Relaxed surfaces of MoIn7Sn4Zn4Sb16 (P-4)

Miller indices refer to the conventional cell with roughly a = 9.0 Å, c = 12.9 Å. A slab's termination, or an adsorbate's site, needn't be the most stable one. Unless it was free, the lattice is the bulk crystal's, which may come from another functional.

A (100) slab (14 In, 2 Mo, 32 Sb, 8 Sn and 8 Zn atoms, net moment 4 μB), relaxed in r2SCAN+rVV10 with the first 32 atoms held:
64
Lattice="9.0393 0 0 0 12.7814 0 0 0 30.5099" pbc="T T F"
Sb 0.136 1.581 11.726
Sb 4.411 1.665 11.814
Zn 2.258 3.187 11.813
Sn 6.804 3.171 11.799
Sb 4.628 8.064 11.801
Sb 8.919 8.059 11.807
Sn 2.247 9.611 11.787
Zn 6.778 9.594 11.81
Sb 2.249 4.718 13.963
Sb 6.777 11.116 13.963
In 4.52 0 14.072
In 0 6.4 14.072
In 4.52 6.391 14.072
In 0 12.774 14.072
Sb 6.791 4.718 14.18
Sb 2.262 11.116 14.181
Sb 4.628 1.665 16.329
Sn 2.235 3.171 16.345
Zn 6.781 3.187 16.331
Sb 0.12 8.059 16.336
Sb 4.411 8.064 16.343
Zn 2.261 9.594 16.333
Sb 8.903 1.581 16.418
Sn 6.793 9.611 16.356
Sb 6.784 4.722 18.471
Sb 2.174 11.201 18.455
Mo 0 0 18.592
In 4.52 0.008 18.592
In 0 6.391 18.592
In 4.52 6.381 18.592
Sb 2.255 4.722 18.712
Sb 6.866 11.201 18.728
Sb 4.479 1.386 6.928
Sb 0.122 7.843 7.021
Sb 4.535 7.868 7.027
Sb 8.811 1.318 7.416
Sn 2.161 2.956 7.45
Zn 2.323 9.044 7.826
Zn 6.509 2.644 7.92
Sn 6.862 9.144 7.897
In 4.476 0.115 9.426
Sb 2.198 11.15 9.403
Sb 6.799 4.74 9.462
In 0.057 6.414 9.486
In 4.516 6.416 9.481
Mo 0.057 12.751 9.591
Sb 2.285 4.709 9.695
Sb 6.87 11.282 9.736
Sb 0.242 1.687 20.65
Sb 4.394 1.714 20.843
Sn 6.828 3.157 20.825
Sb 4.706 8.121 20.822
Sb 8.889 8.103 20.842
Sn 2.268 9.586 20.83
Zn 2.309 3.392 21.016
Zn 6.803 9.783 21.034
In 9.009 12.318 22.454
In 0.121 5.938 22.572
In 4.495 5.93 22.553
In 4.621 12.326 22.573
Sb 6.831 4.52 23.304
Sb 2.278 10.934 23.308
Sb 2.304 4.481 23.426
Sb 6.831 10.915 23.423

A (100) slab (14 In, 2 Mo, 32 Sb, 8 Sn and 8 Zn atoms, net moment 2 μB), relaxed in r2SCAN+rVV10 with the first 40 atoms held:
64
Lattice="9.0393 0 0 0 12.7814 0 0 0 32.5972" pbc="T T F"
Sb 0.136 1.581 11.637
Sb 4.411 1.665 11.726
Zn 2.258 3.187 11.725
Sn 6.804 3.171 11.71
Sb 4.628 8.064 11.712
Sb 8.919 8.059 11.719
Sn 2.247 9.611 11.699
Zn 6.778 9.594 11.722
Sb 2.249 4.718 13.875
Sb 6.777 11.116 13.875
In 4.52 0 13.983
In 0 6.4 13.983
In 4.52 6.391 13.983
In 0 12.774 13.983
Sb 6.791 4.718 14.092
Sb 2.262 11.116 14.092
Sb 4.628 1.665 16.241
Zn 6.781 3.187 16.242
Sb 0.12 8.059 16.248
Zn 2.261 9.594 16.245
Sb 8.903 1.581 16.329
Sn 2.235 3.171 16.256
Sb 4.411 8.064 16.254
Sn 6.793 9.611 16.268
Sb 6.784 4.722 18.382
Sb 2.174 11.201 18.367
Mo 0 0 18.503
In 4.52 0.008 18.503
In 0 6.391 18.503
In 4.52 6.381 18.503
Sb 2.255 4.722 18.623
Sb 6.866 11.201 18.639
Sb 0.136 1.581 20.677
Sn 6.804 3.171 20.75
Sn 2.247 9.611 20.738
Sb 4.411 1.665 20.765
Zn 2.258 3.187 20.764
Sb 4.628 8.064 20.752
Sb 8.919 8.059 20.758
Zn 6.778 9.594 20.761
Sb 0.15 1.436 7.956
Sb 2.24 10.791 9.071
Sb 6.785 4.497 9.213
Sb 2.237 4.313 9.256
Mo 0.262 12.529 9.697
Sb 7.006 11.412 9.776
In 4.405 12.428 9.777
In 4.419 5.823 10.029
In 0.088 5.866 9.995
Sb 7.012 11.354 22.856
Sb 2.208 4.53 22.997
In 4.416 6.354 23.038
In 4.58 0.015 23.117
Sb 6.798 4.772 23.064
In 0.145 6.436 23.106
Sb 2.304 11.127 23.071
In 0.278 0.358 23.334
Zn 5.488 3.092 24.494
Sn 6.885 9.172 24.6
Zn 2.35 9.051 24.672
Sn 1.469 2.578 25.078
Sb 4.565 7.842 25.461
Sb 0.135 7.876 25.546
Sb 4.084 1.335 25.579

A (101) slab (14 In, 2 Mo, 32 Sb, 8 Sn and 8 Zn atoms, net moment 2.7 μB), relaxed in r2SCAN+rVV10 with the first 32 atoms held:
64
Lattice="9.0393 0 0 0 15.6548 0 0 0 26.7393" pbc="T T F"
Sb 6.777 6.529 10.984
Sb 0.136 10.471 11.032
Sb 6.784 14.36 10.973
Sb 0.12 2.663 11.157
Sb 4.411 2.663 11.165
Sb 2.262 6.403 11.162
Sb 4.411 10.489 11.153
Sb 2.255 14.221 11.17
Zn 2.261 3.918 12.041
In 0 7.819 12.03
In 4.52 7.826 12.035
Zn 2.258 11.732 12.031
Sn 6.804 11.727 12.01
In 4.52 15.645 12.029
In 0 15.653 12.035
Sn 6.793 3.918 12.069
Sb 2.174 4.004 14.701
Sb 2.249 11.74 14.67
Sb 4.628 0.066 14.837
Sb 8.919 0.059 14.839
Sb 4.628 7.882 14.839
Sb 6.791 11.615 14.847
Sb 6.866 3.847 14.923
Sb 8.903 7.762 14.863
Sn 2.247 1.337 15.719
Zn 6.778 1.31 15.728
Mo 0 5.216 15.725
In 4.52 5.222 15.729
Sn 2.235 9.102 15.721
Zn 6.781 9.124 15.719
In 4.52 13.043 15.725
In 0 13.051 15.73
Sb 4.534 13.154 7.007
Sb 2.22 1.251 7.14
Sb 8.937 5.284 7.103
Sb 4.597 5.319 7.163
Sb 8.881 12.932 7.834
Sb 6.769 1.182 7.897
Sb 6.978 9.019 7.914
Sb 2.174 9.214 7.863
In 0.088 2.741 8.294
In 4.398 2.721 8.266
Zn 6.802 6.288 8.328
Sn 2.215 6.358 8.32
In 4.665 10.693 8.324
Sn 2.343 14.338 8.341
Zn 6.534 14.25 8.301
Mo 9.03 10.43 8.364
Sb 8.938 5.148 18.345
Sb 7.068 1.266 18.395
Sb 6.773 8.924 18.379
Sb 2.069 1.366 18.57
Sb 4.562 5.269 18.59
Sb 2.25 8.969 18.606
Sb 4.57 13.27 18.57
Sb 9.02 13.265 18.594
Zn 2.198 6.31 18.656
In 4.624 2.464 18.771
In 4.562 10.532 18.818
In 8.978 10.532 18.829
Zn 2.285 14.439 18.778
Sn 6.863 6.465 19.916
Sn 6.787 14.523 19.99
In 8.975 2.764 20.16

A (111) slab (14 In, 2 Mo, 32 Sb, 8 Sn and 8 Zn atoms, net moment 2 μB), relaxed in r2SCAN+rVV10 with the first 24 atoms held:
64
Lattice="12.7835 0 0 6.3918 14.2905 0 0 0 25.9072" pbc="T T F"
Sb 1.68 2.166 11.54
Sb 8.074 2.179 11.525
Sb 4.951 9.256 11.453
Sb 11.264 9.314 11.527
In 3.196 7.136 12.14
In 9.588 7.15 12.147
In 6.392 14.289 12.144
In 12.784 14.289 12.144
Sb 4.719 4.904 12.898
Sb 7.901 12.045 12.9
Sb 14.313 12.04 12.9
Sb 11.15 4.945 13.007
Zn 3.196 2.863 13.578
Zn 9.588 2.864 13.575
Zn 6.39 9.994 13.569
Zn 12.785 9.994 13.57
Sb 11.104 0.815 14.24
Sb 14.224 7.858 14.248
Sb 4.709 0.811 14.26
Sb 7.911 7.952 14.251
In 6.392 5.714 15.002
Mo 12.784 5.714 15.002
In 9.588 12.851 14.998
In 15.979 12.868 15.007
Sb 4.663 8.713 7.312
Sb 11.624 3.573 8.298
Sb 5.25 3.966 8.275
Sb 8.411 10.211 8.322
Sb 14.743 10.743 8.283
Zn 9.751 5.166 8.889
Zn 4.531 6.493 8.878
Zn 12.949 12.394 8.941
Zn 6.05 11.234 9.019
Mo 6.333 8.692 9.168
In 10.013 1.67 9.585
In 3.628 2.126 9.562
Sb 14.656 6.354 9.663
In 13.303 8.788 9.71
Sb 17.731 13.462 9.804
Sb 7.953 6.648 9.883
Sb 11.043 13.73 9.915
Sn 9.49 11.386 10.654
Sn 6.492 4.373 10.761
Sn 12.874 4.402 10.776
Sn 16 11.41 10.782
Sb 4.763 10.643 15.528
Sb 8.097 3.561 15.626
Sb 14.31 3.631 15.556
Sb 11.198 10.679 15.559
Sn 12.889 1.198 16.438
Sn 9.708 8.403 16.412
Sn 15.997 8.442 16.413
In 10.847 4.143 16.47
Sn 6.301 1.498 16.608
In 4.249 3.807 17.135
In 6.892 11.022 17.278
In 13.314 11.289 17.284
Sb 12.037 6.902 17.371
Sb 8.263 13.467 17.425
Sb 14.662 13.761 17.388
Sb 5.334 6.753 17.467
Sb 10.975 1.981 18.315
Sb 7.583 8.522 18.405
Sb 14.013 8.809 18.443

A (110) slab (14 In, 2 Mo, 32 Sb, 8 Sn and 8 Zn atoms, net moment 2.7 μB), relaxed in r2SCAN+rVV10 with the first 24 atoms held:
64
Lattice="12.7835 0 0 0 12.7814 0 0 0 27.3642" pbc="T T F"
Sb 8.025 11.201 11.927
Sb 4.712 8.059 11.996
Sb 11.101 8.064 12.015
Sb 1.673 11.116 12.006
Sb 4.951 1.581 12.12
Sb 11.264 1.665 12.159
Sb 1.529 4.718 12.169
Sb 7.901 4.722 12.166
In 9.588 0.008 13.682
Zn 0.002 3.187 13.682
Zn 6.39 3.187 13.682
In 3.196 6.4 13.682
In 9.588 6.381 13.682
Sn 6.4 9.611 13.655
Sn 12.775 9.611 13.709
In 3.196 12.774 13.682
Sb 1.441 1.581 15.245
Sb 7.911 1.665 15.205
Sb 4.863 4.718 15.195
Sb 11.274 4.722 15.198
Sb 8.074 8.064 15.349
Sb 1.68 8.059 15.369
Sb 4.719 11.116 15.359
Sb 11.15 11.201 15.437
Sb 1.814 1.441 8.706
Zn 12.769 3.205 8.68
Sb 5.046 4.523 8.742
Sb 10.922 4.956 8.712
In 3.146 6.473 8.657
Sb 1.259 8.371 8.737
Sb 11.319 10.948 8.73
Sb 8.255 7.941 8.774
In 8.993 12.365 8.769
Sb 7.549 1.988 8.87
Sn 6.855 10.33 8.906
Sb 4.384 11.479 9.354
Mo 6.434 0.032 10.401
In 6.473 6.439 10.419
In 12.753 6.378 10.426
Zn 9.702 9.573 10.39
In 12.751 12.768 10.381
Sn 3.219 3.143 10.494
Sn 9.564 3.22 10.513
Zn 2.952 9.363 10.53
Sn 3.102 3.209 16.831
Zn 3.496 9.327 16.844
Sn 9.693 3.189 16.901
In 12.771 6.372 16.935
In 6.345 6.469 16.925
Zn 9.357 9.625 16.934
In 6.411 12.722 16.944
Mo 12.754 0.058 16.953
Sb 1.844 11.426 17.916
Sb 12.093 2.203 18.497
Sb 10.989 8.045 18.496
Sn 11.522 10.805 18.472
Sb 4.55 1.47 18.565
Sb 1.234 4.386 18.64
Sb 8.204 4.961 18.622
Sb 5.33 8.576 18.606
Sb 7.491 10.623 18.583
Zn 6.298 3.295 18.76
In 8.289 7.914 20.019
In 1.756 0.94 20.157

A (102) slab (14 In, 2 Mo, 32 Sb, 8 Sn and 8 Zn atoms, net moment 0.9 μB), relaxed in r2SCAN+rVV10 with the first 32 atoms held:
64
Lattice="9.0393 0 0 0 22.1405 0 0 0 23.8961" pbc="T T F"
Sb 6.777 2.815 9.909
Sb 2.249 13.881 9.902
Zn 2.261 0.002 10.034
Sb 2.262 2.638 10.034
Sn 2.235 11.044 10.014
Zn 6.781 11.065 10.019
Sb 6.791 13.704 10.028
Sn 6.793 22.133 10.061
In 0 3.684 11.325
In 4.52 3.688 11.331
Sb 0.136 6.516 11.268
In 0 14.764 11.339
In 4.52 14.758 11.331
Sb 4.411 6.493 11.388
Sb 4.628 17.579 11.386
Sb 8.919 17.571 11.386
Sb 6.784 10.203 12.508
Zn 2.258 7.372 12.63
Sn 6.804 7.374 12.608
Sb 2.255 10.006 12.647
Sn 2.247 18.483 12.642
Zn 6.778 18.454 12.642
Sb 2.174 21.337 12.571
Sb 6.866 21.114 12.728
In 4.52 0.002 13.947
In 0 11.068 13.94
In 4.52 11.062 13.933
Mo 0 22.138 13.94
Sb 8.903 2.685 13.976
Sb 4.628 2.806 13.994
Sb 0.12 13.872 14.001
Sb 4.411 13.87 14.008
Sb 2.199 17.724 7.011
Sb 6.787 17.737 7.229
Sb 6.816 6.772 7.354
Sb 2.299 6.837 7.568
Sn 1.378 4.191 7.766
Sn 7.876 15.338 7.963
Zn 1.551 15.467 7.97
Zn 7.894 4.619 8.426
Sb 4.593 10.615 8.488
Mo 9 7.232 8.65
In 4.407 18.293 8.637
Sb 0.078 21.455 8.606
In 0.099 18.635 8.703
In 4.664 7.878 8.937
Sb 4.405 21.17 8.923
Sb 8.901 9.748 9.043
Zn 6.79 3.863 14.721
Zn 2.262 14.977 14.732
Sb 2.272 6.439 15.12
Sb 6.77 17.531 15.134
Sb 6.865 6.353 15.272
Sb 2.248 17.477 15.339
Sn 2.239 3.438 15.626
Sn 6.8 14.545 15.669
In 9.016 19.115 15.701
In 0.051 7.938 15.941
In 4.569 7.861 15.878
In 4.529 18.971 15.959
Sb 0.996 21.656 16.402
Sb 5.319 10.407 16.665
Sb 8.222 10.455 16.681
Sb 3.887 21.548 16.701

A (112) slab (21 In, 3 Mo, 48 Sb, 12 Sn and 12 Zn atoms, net moment 2.8 μB), relaxed in r2SCAN+rVV10 with the first 48 atoms held:
96
Lattice="12.7835 0 0 0 18.0771 0 0 0 28.2641" pbc="T T F"
Sb 4.863 13.563 11.809
Sb 11.274 13.564 11.814
Sb 4.712 0.111 11.91
Sb 11.101 0.1 11.927
Zn 3.196 2.265 11.927
Zn 9.587 2.262 11.93
Sb 11.11 4.414 11.93
In 3.196 6.783 11.928
In 9.588 6.772 11.917
Sb 11.343 9 11.935
Sn 3.169 11.285 11.899
Sn 9.614 11.273 11.911
In 3.196 15.822 11.929
In 9.588 15.809 11.916
Sb 4.758 4.418 12.046
Sb 4.872 9.031 12.024
Sb 1.673 2.265 14.079
Sb 8.025 2.381 14.083
Sb 7.832 6.79 14.145
Sn 6.4 0.034 14.181
In 0 4.517 14.182
Mo 6.392 4.517 14.182
Sb 1.519 6.878 14.177
Zn 6.394 9.03 14.177
Zn 12.782 9.031 14.176
Sb 1.509 11.188 14.19
Sb 7.921 11.183 14.189
In 0 13.556 14.182
In 6.392 13.556 14.182
Sn 12.775 18.073 14.218
Sb 1.68 15.803 14.295
Sb 8.074 15.82 14.284
Sb 4.882 9.044 16.334
Sb 11.254 9.042 16.329
In 3.196 2.252 16.436
In 9.588 2.263 16.447
Sn 3.223 6.753 16.43
Sn 9.561 6.765 16.419
In 3.196 11.289 16.435
In 9.588 11.302 16.449
Sb 4.709 13.657 16.446
Sb 11.104 13.668 16.429
Zn 3.196 15.819 16.449
Zn 9.588 15.822 16.446
Sb 4.719 17.971 16.449
Sb 4.951 4.48 16.455
Sb 11.264 4.511 16.543
Sb 11.15 17.975 16.565
Sb 11.582 4.552 7.185
Sb 11.812 13.693 7.191
Sb 11.605 0.007 7.259
Sb 11.349 8.683 7.306
Sn 10.24 15.791 7.936
In 10.18 2.277 8.004
Zn 10.172 6.486 8.193
In 10.9 11.33 8.366
Sn 5.907 4.459 9.365
Sb 8.186 11.36 9.425
Mo 12.608 9.061 9.533
Sb 7.942 15.663 9.54
Sb 1.887 15.79 9.465
Sb 2.022 2.306 9.557
Sb 7.97 6.518 9.568
Sn 0.098 4.367 9.69
Zn 0.141 13.879 9.71
In 0.309 0.024 9.832
Sb 8.033 2.502 9.774
Sb 1.114 11.258 9.819
Sb 1.294 6.996 9.887
In 6.82 0.069 10.102
In 6.869 8.986 10.081
Zn 6.798 13.395 10.156
Zn 6.917 4.501 18.132
In 6.916 18.035 18.19
In 6.839 9.118 18.297
Sb 1.337 16.165 18.302
Sb 1.174 2.236 18.42
Sb 8.039 15.564 18.584
Zn 0.169 4.763 18.709
In 0.158 9.003 18.695
Sn 0.115 13.526 18.652
Mo 12.576 0.109 18.874
Sb 1.892 6.73 18.897
Sb 8.087 6.682 18.856
Sb 1.862 11.304 18.889
Sb 8.061 11.514 18.858
Sb 8.079 2.346 18.958
Sn 5.951 13.556 19.081
Sn 10.864 2.23 19.758
In 10.312 15.676 20.23
Zn 10.229 11.231 20.33
In 10.438 6.781 20.485
Sb 11.798 4.46 21.142
Sb 11.572 13.368 21.126
Sb 11.557 9.184 21.187
Sb 11.618 17.933 21.339
